Relaxed structures from a DFT study of these cases:
- (benzene)(1,3-cyclohexadiene)ruthenium adsorbed on amorphous Ta2O5 with 4.7 OH per nm²
- the reaction O-H* + Ru(C6H6)(chd) → O-Ru(C6H6)(chd·H)* (Ru(C6H6)(chd) = (benzene)(1,3-cyclohexadiene)ruthenium) on amorphous Ta2O5 with 4.7 OH per nm²
- the reaction O-H* + Ru(C6H6)(chd) → O-Ru(chd)(C6H6·H)* (Ru(C6H6)(chd) = (benzene)(1,3-cyclohexadiene)ruthenium) on amorphous Ta2O5 with 4.7 OH per nm²
- the reaction Ru(C6H6)(chd) → Ru(C6H6)* + chd (Ru(C6H6)(chd) = (benzene)(1,3-cyclohexadiene)ruthenium) on amorphous Ta2O5 with 4.7 OH per nm²

They can include metastable forms and reference structures, such as a clean host or a free molecule. Learned potentials proposed many of the starting structures, and made any amorphous part.

A slab (H12O66Ta24), relaxed in r2SCAN+rVV10 with the first 49 atoms held:
102
Lattice="11.1278 0 0 -0.443 11.4116 0 0 0 35" pbc="T T F"
H 3.724 9.519 6
H 2.882 7.387 6.176
O 2.842 9.295 6.318
O 2.924 6.495 6.567
H 0.595 9.244 6.573
H 1.854 0.684 7.546
O 0.745 9.534 7.479
H 6.773 5.905 7.679
O 9.882 7.999 7.74
O 7.698 6.181 7.752
O 4.599 10.292 7.785
O 2.536 0.328 8.125
O 4.84 5.154 8.054
Ta 2.679 9.712 8.248
Ta 3.183 6.081 8.387
O 7.596 0.341 8.471
O 9.711 10.951 8.577
H 5.228 4.592 8.747
O 1.61 5.16 8.701
O 10.525 2.332 8.774
O 10.202 5.142 8.752
Ta 9.133 6.652 8.841
O 3.209 7.957 8.753
Ta 5.841 0.005 9.033
O 1.934 2.64 8.963
Ta 10.502 9.309 9.037
O 4.866 1.625 9.154
Ta 9.224 1.087 9.33
Ta 0.372 3.85 9.551
O 7.918 2.576 9.663
O 1.227 9.526 9.707
Ta 3.028 1.444 9.814
O 8.508 8.423 9.819
O 3.427 10.754 9.916
O -0.254 7.551 10.128
O 3.652 5.792 10.381
O 8.093 5.994 10.474
O 5.946 4.169 10.618
O 5.814 10.594 10.649
Ta 7.89 4.029 10.814
O 9.86 3.814 10.904
O 9.649 0.663 11.041
O 5.704 8.032 10.97
O 10.435 9.963 11.014
O 1.763 1.004 11.234
O 3.557 2.826 11.165
O 1.224 3.877 11.188
Ta 7.494 7.897 11.373
O 2.809 8.551 11.393
Ta 0.811 8.427 11.544
Ta 4.328 4.613 11.552
Ta 4.378 9.512 11.611
Ta -0.208 11.405 12.215
O 1.217 6.758 12.401
O 7.703 9.411 12.463
O 3.759 11.204 12.509
O -0.042 2.032 12.559
O 8.009 3.508 12.586
Ta 1.952 2.717 12.716
O 10.202 8.101 12.716
O 0.994 9.984 12.723
O 5.369 5.527 12.885
Ta 10.042 3.594 12.976
O 2.923 4.593 12.951
O 9.952 5.433 12.997
O 7.693 6.829 13.002
O 4.824 9.003 13.343
O 3.568 2.277 13.681
O 9.7 11.111 13.692
O 1.618 0.871 13.769
O 0.792 3.926 13.839
Ta 1.75 5.841 14.013
Ta 3.463 0.365 14.077
Ta 9.654 7.023 14.086
O 3.075 7.154 14.206
Ta 8.196 10.157 14.156
O 6.697 11.301 14.243
Ta 6.478 5.966 14.327
O 9.403 3.172 14.751
O 0.154 6.668 14.91
O 8.653 8.491 14.967
O 2.892 10.062 15.01
Ta 3.994 8.53 15.145
O 8.327 5.686 15.159
O 6.275 4.303 15.263
O 5.664 7.263 15.276
O 4.812 0.781 15.465
O 2.338 5.282 15.816
Ta 8.016 3.786 15.859
Ta 6.519 0.349 16.058
O 5.409 9.698 16.141
O 7.353 2.047 16.223
O 7.993 10.756 16.171
H 1.86 4.616 16.317
H 6.085 9.102 16.486
H 2.976 6.875 16.758
O 3.331 7.785 16.76
H 8.392 10.305 16.918
O 8.538 4.232 17.617
O 6.364 0.176 17.966
H 8.47 3.665 18.389
H 5.496 10.862 18.428

A slab (C12H26O66RuTa24), relaxed in r2SCAN+rVV10 with the first 49 atoms held:
129
Lattice="11.1278 0 0 -0.443 11.4116 0 0 0 35" pbc="T T F"
H 3.724 9.519 6
H 2.882 7.387 6.176
O 2.842 9.295 6.318
O 2.924 6.495 6.567
H 0.595 9.244 6.573
H 1.854 0.684 7.546
O 0.745 9.534 7.479
H 6.773 5.905 7.679
O 9.882 7.999 7.74
O 7.698 6.181 7.752
O 4.599 10.292 7.785
O 2.536 0.328 8.125
O 4.84 5.154 8.054
Ta 2.679 9.712 8.248
Ta 3.183 6.081 8.387
O 7.596 0.341 8.471
O 9.711 10.951 8.577
H 5.228 4.592 8.747
O 1.61 5.16 8.701
O 10.525 2.332 8.774
O 10.202 5.142 8.752
Ta 9.133 6.652 8.841
O 3.209 7.957 8.753
Ta 5.841 0.005 9.033
O 1.934 2.64 8.963
Ta 10.502 9.309 9.037
O 4.866 1.625 9.154
Ta 9.224 1.087 9.33
Ta 0.372 3.85 9.551
O 7.918 2.576 9.663
O 1.227 9.526 9.707
Ta 3.028 1.444 9.814
O 8.508 8.423 9.819
O 3.427 10.754 9.916
O -0.254 7.551 10.128
O 3.652 5.792 10.381
O 8.093 5.994 10.474
O 5.946 4.169 10.618
O 5.814 10.594 10.649
Ta 7.89 4.029 10.814
O 9.86 3.814 10.904
O 9.649 0.663 11.041
O 5.704 8.032 10.97
O 10.435 9.963 11.014
O 1.763 1.004 11.234
O 3.557 2.826 11.165
O 1.224 3.877 11.188
Ta 7.494 7.897 11.373
O 2.809 8.551 11.393
Ta 0.81 8.429 11.541
Ta 4.322 4.609 11.552
Ta 4.385 9.505 11.606
Ta -0.209 11.402 12.214
O 1.217 6.762 12.404
O 7.687 9.373 12.488
O 3.803 11.204 12.512
O -0.028 2.024 12.574
O 8.019 3.506 12.587
Ta 1.964 2.713 12.723
O 10.197 8.09 12.691
O 0.966 9.97 12.75
O 2.911 4.607 12.947
O 5.365 5.492 12.903
Ta 10.045 3.584 12.965
O 9.979 5.419 13
O 7.689 6.779 12.988
O 4.812 8.966 13.337
O 3.601 2.31 13.678
O 9.655 11.141 13.654
O 1.676 0.879 13.774
O 0.798 3.913 13.854
Ta 1.726 5.841 14.017
Ta 3.558 0.406 14.087
Ta 9.637 7.022 14.059
O 3.047 7.152 14.238
Ta 8.166 10.186 14.21
O 6.645 11.288 14.182
Ta 6.494 5.929 14.326
O 9.409 3.157 14.751
O 0.137 6.698 14.924
O 8.603 8.446 14.914
O 2.927 10.08 15.016
Ta 4.004 8.534 15.131
H 0.001 10.178 15.124
O 8.338 5.678 15.181
O 6.319 4.243 15.256
O 5.652 7.204 15.284
O 4.92 0.785 15.427
H 10.342 0.931 15.804
O 2.32 5.275 15.826
Ta 8.044 3.759 15.885
Ta 6.644 0.307 16.081
O 5.465 9.65 16.086
C 0.031 10.583 16.123
O 7.988 10.709 16.164
O 7.465 2.008 16.337
H 1.909 4.519 16.254
H 6.194 9.051 16.293
C 10.981 0.403 16.501
H 2.992 6.905 16.765
O 3.318 7.825 16.783
H 1.021 8.919 17.021
H 8.121 7.523 17.078
C 0.677 9.935 17.192
O 8.632 4.277 17.615
Ru 9.621 10.194 17.608
H 2.414 11.041 17.626
H 10.469 7.453 17.802
O 6.134 0.148 17.936
C 11.034 0.763 17.862
H 8.766 5.191 17.883
C 8.429 8.112 17.936
H 10.39 1.581 18.175
H 6.513 9.042 18.202
C 1.503 10.747 18.163
H 5.083 10.887 18.249
C 9.754 8.082 18.321
H 1.788 1.47 18.572
C 1.175 0.565 18.659
C 7.4 8.801 18.786
H 1.837 10.123 18.995
C 10.237 9.017 19.311
C 8.049 10.067 19.272
H 7.429 10.927 19.489
H 7.05 8.154 19.607
H 0.938 0.471 19.722
H 0.123 8.952 19.678
C 9.349 10.019 19.782
H 9.736 10.815 20.407

A slab (H12O66Ta24), relaxed in r2SCAN+rVV10 with the first 49 atoms held:
102
Lattice="11.1278 0 0 -0.443 11.4116 0 0 0 35" pbc="T T F"
H 3.724 9.519 6
H 2.882 7.387 6.176
O 2.842 9.295 6.318
O 2.924 6.495 6.567
H 0.595 9.244 6.573
H 1.854 0.684 7.546
O 0.745 9.534 7.479
H 6.773 5.905 7.679
O 9.882 7.999 7.74
O 7.698 6.181 7.752
O 4.599 10.292 7.785
O 2.536 0.328 8.125
O 4.84 5.154 8.054
Ta 2.679 9.712 8.248
Ta 3.183 6.081 8.387
O 7.596 0.341 8.471
O 9.711 10.951 8.577
H 5.228 4.592 8.747
O 1.61 5.16 8.701
O 10.525 2.332 8.774
O 10.202 5.142 8.752
Ta 9.133 6.652 8.841
O 3.209 7.957 8.753
Ta 5.841 0.005 9.033
O 1.934 2.64 8.963
Ta 10.502 9.309 9.037
O 4.866 1.625 9.154
Ta 9.224 1.087 9.33
Ta 0.372 3.85 9.551
O 7.918 2.576 9.663
O 1.227 9.526 9.707
Ta 3.028 1.444 9.814
O 8.508 8.423 9.819
O 3.427 10.754 9.916
O -0.254 7.551 10.128
O 3.652 5.792 10.381
O 8.093 5.994 10.474
O 5.946 4.169 10.618
O 5.814 10.594 10.649
Ta 7.89 4.029 10.814
O 9.86 3.814 10.904
O 9.649 0.663 11.041
O 5.704 8.032 10.97
O 10.435 9.963 11.014
O 1.763 1.004 11.234
O 3.557 2.826 11.165
O 1.224 3.877 11.188
Ta 7.494 7.897 11.373
O 2.809 8.551 11.393
Ta 0.81 8.428 11.545
Ta 4.326 4.61 11.551
Ta 4.377 9.512 11.611
Ta -0.209 11.406 12.216
O 1.217 6.761 12.403
O 7.703 9.411 12.462
O 3.759 11.201 12.511
O -0.045 2.033 12.559
O 8.011 3.51 12.588
Ta 1.951 2.716 12.717
O 10.199 8.102 12.712
O 0.993 9.985 12.724
O 5.374 5.499 12.898
Ta 10.042 3.598 12.973
O 2.921 4.593 12.951
O 9.956 5.436 12.995
O 7.69 6.828 13.001
O 4.823 8.997 13.341
O 3.566 2.274 13.678
O 9.696 11.114 13.69
O 1.616 0.872 13.771
O 0.791 3.926 13.84
Ta 1.752 5.842 14.013
Ta 3.461 0.363 14.078
Ta 9.655 7.026 14.085
O 3.083 7.144 14.207
Ta 8.191 10.159 14.156
O 6.69 11.296 14.239
Ta 6.487 5.96 14.33
O 9.406 3.184 14.759
O 0.155 6.674 14.91
O 8.653 8.494 14.967
O 2.889 10.055 15.007
Ta 3.997 8.529 15.145
O 8.334 5.694 15.155
O 6.301 4.308 15.303
O 5.671 7.256 15.275
O 4.804 0.779 15.463
O 2.33 5.282 15.821
Ta 8.04 3.791 15.883
Ta 6.518 0.358 16.057
O 5.412 9.692 16.133
O 7.343 2.048 16.213
O 7.988 10.763 16.168
H 1.842 4.622 16.319
H 6.099 9.1 16.462
H 2.974 6.87 16.75
O 3.337 7.777 16.759
H 8.399 10.337 16.924
O 8.683 4.18 17.605
O 6.342 0.164 17.96
H 8.29 4.554 18.395
H 5.471 10.839 18.398

A slab (C6H18O66RuTa24), relaxed in r2SCAN+rVV10 with the first 49 atoms held:
115
Lattice="11.1278 0 0 -0.443 11.4116 0 0 0 35" pbc="T T F"
H 3.724 9.519 6
H 2.882 7.387 6.176
O 2.842 9.295 6.318
O 2.924 6.495 6.567
H 0.595 9.244 6.573
H 1.854 0.684 7.546
O 0.745 9.534 7.479
H 6.773 5.905 7.679
O 9.882 7.999 7.74
O 7.698 6.181 7.752
O 4.599 10.292 7.785
O 2.536 0.328 8.125
O 4.84 5.154 8.054
Ta 2.679 9.712 8.248
Ta 3.183 6.081 8.387
O 7.596 0.341 8.471
O 9.711 10.951 8.577
H 5.228 4.592 8.747
O 1.61 5.16 8.701
O 10.525 2.332 8.774
O 10.202 5.142 8.752
Ta 9.133 6.652 8.841
O 3.209 7.957 8.753
Ta 5.841 0.005 9.033
O 1.934 2.64 8.963
Ta 10.502 9.309 9.037
O 4.866 1.625 9.154
Ta 9.224 1.087 9.33
Ta 0.372 3.85 9.551
O 7.918 2.576 9.663
O 1.227 9.526 9.707
Ta 3.028 1.444 9.814
O 8.508 8.423 9.819
O 3.427 10.754 9.916
O -0.254 7.551 10.128
O 3.652 5.792 10.381
O 8.093 5.994 10.474
O 5.946 4.169 10.618
O 5.814 10.594 10.649
Ta 7.89 4.029 10.814
O 9.86 3.814 10.904
O 9.649 0.663 11.041
O 5.704 8.032 10.97
O 10.435 9.963 11.014
O 1.763 1.004 11.234
O 3.557 2.826 11.165
O 1.224 3.877 11.188
Ta 7.494 7.897 11.373
O 2.809 8.551 11.393
Ta 0.811 8.413 11.547
Ta 4.334 4.617 11.552
Ta 4.374 9.526 11.602
Ta -0.21 11.396 12.223
O 1.227 6.722 12.377
O 7.698 9.403 12.489
O 3.774 11.214 12.517
O -0.036 2.017 12.556
O 7.981 3.513 12.568
Ta 1.947 2.711 12.709
O 10.235 8.077 12.734
O 0.988 9.972 12.723
O 5.39 5.542 12.86
Ta 10.014 3.559 12.983
O 2.925 4.598 12.957
O 9.945 5.409 13.048
O 7.721 6.823 13.013
O 4.855 9.024 13.339
O 3.558 2.3 13.713
O 9.676 11.11 13.691
O 1.636 0.858 13.763
O 0.778 3.907 13.825
Ta 1.709 5.811 14.007
Ta 3.485 0.382 14.093
Ta 9.669 7.011 14.11
O 2.96 7.241 14.199
Ta 8.173 10.168 14.184
Ta 6.518 5.909 14.315
O 6.666 11.306 14.33
O 9.325 3.052 14.664
O 0.173 6.618 14.963
O 8.684 8.509 14.968
O 2.889 10.072 14.989
O 6.344 4.16 15.079
Ta 3.984 8.52 15.079
O 8.37 5.724 15.215
O 5.602 7.175 15.208
O 4.818 0.793 15.513
O 2.427 5.173 15.737
H 3.062 4.453 15.795
Ta 7.977 3.603 15.913
Ta 6.488 0.29 16.168
O 5.38 9.677 16.157
O 7.999 10.766 16.216
O 7.305 1.979 16.563
H 10.442 4.211 16.623
H 3.07 6.912 16.782
O 3.448 7.808 16.793
H 7.316 8.283 16.936
H 5.652 9.183 16.936
H 8.424 10.356 16.972
O 9.612 4.022 17.082
Ru 8.324 5.653 17.39
H 5.584 6.684 17.748
C 7.545 7.625 17.763
H 9.557 8.451 18.026
O 6.26 0.008 18.059
C 6.577 6.671 18.181
C 8.844 7.705 18.352
H 5.303 10.757 18.522
C 6.983 5.649 19.08
C 9.239 6.673 19.204
H 6.296 4.864 19.369
C 8.326 5.625 19.543
H 10.26 6.621 19.56
H 8.67 4.793 20.143

A slab (C12H26O66RuTa24), relaxed in r2SCAN+rVV10 with the first 49 atoms held:
129
Lattice="11.1278 0 0 -0.443 11.4116 0 0 0 35" pbc="T T F"
H 3.724 9.519 6
H 2.882 7.387 6.176
O 2.842 9.295 6.318
O 2.924 6.495 6.567
H 0.595 9.244 6.573
H 1.854 0.684 7.546
O 0.745 9.534 7.479
H 6.773 5.905 7.679
O 9.882 7.999 7.74
O 7.698 6.181 7.752
O 4.599 10.292 7.785
O 2.536 0.328 8.125
O 4.84 5.154 8.054
Ta 2.679 9.712 8.248
Ta 3.183 6.081 8.387
O 7.596 0.341 8.471
O 9.711 10.951 8.577
H 5.228 4.592 8.747
O 1.61 5.16 8.701
O 10.525 2.332 8.774
O 10.202 5.142 8.752
Ta 9.133 6.652 8.841
O 3.209 7.957 8.753
Ta 5.841 0.005 9.033
O 1.934 2.64 8.963
Ta 10.502 9.309 9.037
O 4.866 1.625 9.154
Ta 9.224 1.087 9.33
Ta 0.372 3.85 9.551
O 7.918 2.576 9.663
O 1.227 9.526 9.707
Ta 3.028 1.444 9.814
O 8.508 8.423 9.819
O 3.427 10.754 9.916
O -0.254 7.551 10.128
O 3.652 5.792 10.381
O 8.093 5.994 10.474
O 5.946 4.169 10.618
O 5.814 10.594 10.649
Ta 7.89 4.029 10.814
O 9.86 3.814 10.904
O 9.649 0.663 11.041
O 5.704 8.032 10.97
O 10.435 9.963 11.014
O 1.763 1.004 11.234
O 3.557 2.826 11.165
O 1.224 3.877 11.188
Ta 7.494 7.897 11.373
O 2.809 8.551 11.393
Ta 0.81 8.415 11.548
Ta 4.323 4.612 11.556
Ta 4.372 9.522 11.605
Ta -0.208 11.397 12.217
O 1.255 6.757 12.406
O 7.696 9.403 12.472
O 3.764 11.197 12.521
O -0.051 2.021 12.554
O 8.003 3.5 12.583
Ta 1.943 2.709 12.708
O 10.205 8.08 12.701
O 0.993 9.974 12.723
O 5.375 5.505 12.896
Ta 10.027 3.582 12.972
O 2.912 4.601 12.95
O 9.956 5.421 12.998
O 7.695 6.822 13.002
O 4.828 9.012 13.359
O 3.549 2.288 13.694
O 9.699 11.101 13.686
O 1.616 0.863 13.766
O 0.77 3.907 13.815
Ta 1.705 5.811 14.034
Ta 3.461 0.365 14.091
Ta 9.632 7.022 14.078
Ta 8.189 10.169 14.168
O 6.704 11.338 14.225
Ta 6.493 5.94 14.336
O 2.988 7.167 14.369
O 9.388 3.175 14.762
O 0.144 6.665 14.902
O 8.66 8.496 14.96
O 2.905 10.053 14.998
Ta 4.03 8.523 15.122
O 8.345 5.688 15.162
O 6.309 4.298 15.284
O 5.628 7.216 15.277
O 4.802 0.811 15.464
O 2.286 5.052 15.758
Ta 8.054 3.781 15.918
Ta 6.519 0.357 16.044
H 2.537 4.143 15.963
O 5.445 9.74 16.118
O 8.029 10.8 16.149
O 7.333 2.053 16.274
H 4.537 3.412 16.572
H -0.217 5.579 16.86
O 3.458 7.971 16.928
H 5.783 9.306 16.91
H 8.361 10.301 16.9
H 4.867 5.786 17.223
H 0.27 8.026 17.351
C 4.245 3.74 17.565
O 8.624 4.225 17.637
H 3.301 8.583 17.653
C 0.217 5.874 17.81
Ru 2.276 6.097 17.812
C 4.287 5.135 17.868
O 6.397 0.052 17.952
H 9.408 4.681 17.982
C 0.537 7.243 18.054
H 3.877 1.756 18.254
C 3.903 2.809 18.514
H 0.727 3.886 18.513
H 6.625 0.752 18.572
C 0.78 4.946 18.763
C 3.929 5.56 19.196
C 1.409 7.409 19.199
H 1.835 8.409 19.326
H 4.267 6.527 19.558
C 3.648 3.22 19.845
C 3.685 4.547 20.175
C 0.598 5.281 20.236
H 10.669 5.162 20.509
C 1.065 6.721 20.508
H 3.45 2.477 20.609
H 1.153 4.569 20.847
H 1.956 6.715 21.142
H 0.301 7.286 21.058
H 3.553 4.846 21.209
